Relaxed structures: In0.0625Al0.875Ga0.0625N/Al0.6875Ga0.3125N on AlN(0001)

Each layer is strained to the substrate's lattice, and an alloy is one quasirandom cell.

A superlattice of the two layers (Al37Ga9In2N48), relaxed in r2SCAN:
96
Lattice="6.204 0 0 -3.102 5.3728 0 0 0 30.3901" pbc="T T T"
N 1.552 0.938 0.629
N 0.041 3.569 0.599
N 3.062 3.568 0.602
N 4.653 0.889 0.675
Al -0.011 1.806 1.23
Al 3.114 1.806 1.233
Ga -1.55 4.463 1.232
Al 1.551 4.473 1.258
N -0.118 1.867 3.102
N 3.22 1.867 3.104
N -1.551 4.342 3.162
N 1.551 4.477 3.184
In 1.551 0.91 3.848
Al 4.654 0.91 3.777
Al -0.002 3.576 3.797
Al 3.105 3.576 3.797
N 4.653 0.903 5.699
N -0.003 3.577 5.713
N 3.105 3.577 5.713
N 1.551 0.896 5.953
Al 1.551 4.48 6.314
Al -0.023 1.802 6.381
Al 3.125 1.802 6.381
Al -1.551 4.452 6.38
N 1.551 4.481 8.21
N -0.016 1.797 8.263
N 3.119 1.797 8.263
N -1.551 4.462 8.268
Al 1.551 0.899 8.83
Al 0.011 3.585 8.847
Al 3.091 3.586 8.847
Al 4.653 0.886 8.857
N 1.551 0.935 10.738
N 4.653 0.881 10.743
N 0.048 3.57 10.724
N 3.054 3.57 10.723
Al -0.015 1.799 11.332
Al 3.116 1.799 11.332
Ga -1.551 4.462 11.339
Al 1.551 4.479 11.379
N -0.118 1.859 13.205
N 3.22 1.859 13.205
N -1.551 4.34 13.265
N 1.55 4.477 13.304
Al 4.653 0.91 13.887
Al -0.006 3.57 13.899
Al 3.108 3.57 13.901
In 1.551 0.904 13.959
N 4.653 0.938 15.811
N -0.038 3.554 15.811
N 3.139 3.554 15.81
N 1.55 0.89 16.069
Ga 1.55 4.473 16.446
Al -0.018 1.8 16.503
Al 3.119 1.799 16.501
Al -1.551 4.448 16.503
N 0.018 1.818 18.387
N 3.083 1.817 18.382
N 1.55 4.436 18.404
N -1.551 4.459 18.399
Al 1.552 0.893 18.971
Ga 4.651 0.894 19.025
Al -0.005 3.581 19.014
Al 3.106 3.579 19.01
N 1.553 0.895 20.877
N 0.001 3.585 20.903
N 3.099 3.582 20.895
N 4.65 0.892 20.967
Al 0.009 1.792 21.493
Al 3.091 1.796 21.505
Al -1.555 4.48 21.49
Al 1.553 4.468 21.517
N 0.007 1.791 23.371
N 3.094 1.831 23.392
N -1.587 4.462 23.38
N 1.584 4.455 23.406
Ga 4.652 0.9 24.04
Ga -0.008 3.583 24.044
Al 3.108 3.581 24.038
Ga 1.552 0.892 24.056
N 3.144 3.562 25.934
N 1.552 0.893 26.016
N 4.655 0.938 25.995
N -0.038 3.563 25.993
Al 0.004 1.792 26.597
Al 3.1 1.799 26.586
Al -1.556 4.476 26.6
Ga 1.559 4.472 26.581
N 0.035 1.811 28.484
N 3.068 1.815 28.477
N 1.554 4.44 28.519
N -1.553 4.479 28.507
Al 1.552 0.9 29.11
Ga 4.652 0.898 29.118
Al 0.001 3.582 29.103
Al 3.102 3.581 29.11

A superlattice of the two layers (Al39Ga7In2N48), relaxed in r2SCAN:
96
Lattice="6.204 0 0 -3.102 5.3728 0 0 0 30.3901" pbc="T T T"
N -0.116 1.862 0.575
N 3.219 1.862 0.577
N -1.551 4.337 0.568
N 1.551 4.474 0.655
Al 4.654 0.907 1.247
In 1.551 0.891 1.309
Al -0.01 3.577 1.253
Al 3.112 3.577 1.253
N 4.653 0.903 3.17
N -0.006 3.581 3.176
N 3.109 3.581 3.176
N 1.551 0.896 3.415
Al -0.023 1.804 3.846
Al 3.125 1.804 3.846
Al 1.551 4.48 3.779
Al -1.551 4.455 3.852
N -0.015 1.799 5.733
N 3.117 1.799 5.733
N -1.551 4.465 5.741
N 1.551 4.481 5.68
Al 1.551 0.901 6.306
Al 4.653 0.888 6.327
Al 0.011 3.587 6.32
Al 3.091 3.587 6.32
N 1.551 0.937 8.219
N 4.653 0.883 8.217
N 0.047 3.571 8.199
N 3.054 3.571 8.199
Al -0.017 1.801 8.811
Al 3.118 1.801 8.812
Ga -1.551 4.463 8.82
Al 1.551 4.48 8.854
N -0.123 1.863 10.688
N 3.223 1.863 10.688
N -1.552 4.339 10.75
N 1.55 4.479 10.779
In 1.55 0.908 11.433
Al 4.653 0.909 11.376
Al -0.004 3.573 11.385
Al 3.105 3.573 11.385
N 4.653 0.899 13.304
N -0.003 3.575 13.304
N 3.104 3.575 13.303
N 1.55 0.892 13.539
Al 1.55 4.473 13.91
Al -0.019 1.802 13.976
Al 3.12 1.801 13.974
Al -1.552 4.449 13.975
N 1.55 4.436 15.814
N 0.018 1.817 15.858
N 3.083 1.817 15.854
N -1.551 4.46 15.869
Al 1.552 0.893 16.441
Ga 4.651 0.886 16.484
Al 0.002 3.585 16.471
Al 3.098 3.583 16.467
N 1.553 0.895 18.345
N 4.65 0.89 18.428
N 0.004 3.587 18.365
N 3.096 3.584 18.357
Al 0.009 1.793 18.957
Al 3.091 1.796 18.969
Al -1.555 4.48 18.953
Al 1.553 4.468 18.987
N 0.006 1.791 20.838
N -1.587 4.461 20.847
N 3.095 1.831 20.86
N 1.585 4.455 20.878
Ga 1.551 0.892 21.524
Ga 4.652 0.901 21.512
Ga -0.008 3.582 21.515
Al 3.108 3.58 21.509
N 3.144 3.561 23.408
N 1.552 0.892 23.488
N 4.655 0.936 23.472
N -0.037 3.561 23.467
Al 0.006 1.791 24.074
Al 3.099 1.798 24.063
Al -1.556 4.475 24.074
Ga 1.56 4.469 24.06
N 0.037 1.81 25.966
N 3.066 1.814 25.958
N 1.554 4.436 26.003
N -1.553 4.477 25.981
Al 1.552 0.895 26.595
Ga 4.652 0.897 26.594
Al -0.002 3.581 26.588
Al 3.105 3.581 26.593
N 1.552 0.895 28.509
N 4.653 0.887 28.539
N 0.007 3.585 28.479
N 3.096 3.584 28.482
Al -0.01 1.804 29.093
Al 3.113 1.803 29.096
Al -1.55 4.458 29.083
Al 1.551 4.469 29.118
